Relaxed structures: Ta2CoAl3

In Ta2CoAl3, every Ta atom was replaced by Ti, Nb, Mo or W. Each began in the structure of Ta2CoAl3, and the atoms and the lattice relaxed within its symmetry.

Ti2CoAl3 (R-3m), relaxed in PBEsol (VASP):
{"group": "R-3m", "cell": {"a": 5.059, "c": 11.733}, "sites": [["Al", "9d", 0, 0.5, 0.5], ["Co", "3a", 0, 0, 0], ["Ti", "6c", 0, 0, 0.3732]]}

Nb2CoAl3 (R-3m), relaxed in PBEsol (VASP):
{"group": "R-3m", "cell": {"a": 5.097, "c": 11.62}, "sites": [["Al", "9d", 0, 0.5, 0.5], ["Co", "3a", 0, 0, 0], ["Nb", "6c", 0, 0, 0.3788]]}

Mo2CoAl3 (R-3m), relaxed in PBEsol (VASP):
{"group": "R-3m", "cell": {"a": 5.003, "c": 11.249}, "sites": [["Al", "9d", 0, 0.5, 0.5], ["Co", "3a", 0, 0, 0], ["Mo", "6c", 0, 0, 0.3815]]}

W2CoAl3 (R-3m), relaxed in PBEsol (VASP):
{"group": "R-3m", "cell": {"a": 4.976, "c": 11.305}, "sites": [["Al", "9d", 0, 0.5, 0.5], ["Co", "3a", 0, 0, 0], ["W", "6c", 0, 0, 0.3806]]}

Mo2CoAl3 (R-3m), held on the lattice of Ta2CoAl3, relaxed in r2SCAN (VASP):
{"group": "R-3m", "cell": {"a": 5.063, "c": 11.776}, "sites": [["Al", "9d", 0, 0.5, 0.5], ["Co", "3a", 0, 0, 0], ["Mo", "6c", 0, 0, 0.3834]]}

Mo2CoAl3 (R-3m), held on the lattice of Ta2CoAl3, relaxed in PBEsol (VASP):
{"group": "R-3m", "cell": {"a": 5.055, "c": 11.718}, "sites": [["Al", "9d", 0, 0.5, 0.5], ["Co", "3a", 0, 0, 0], ["Mo", "6c", 0, 0, 0.3829]]}
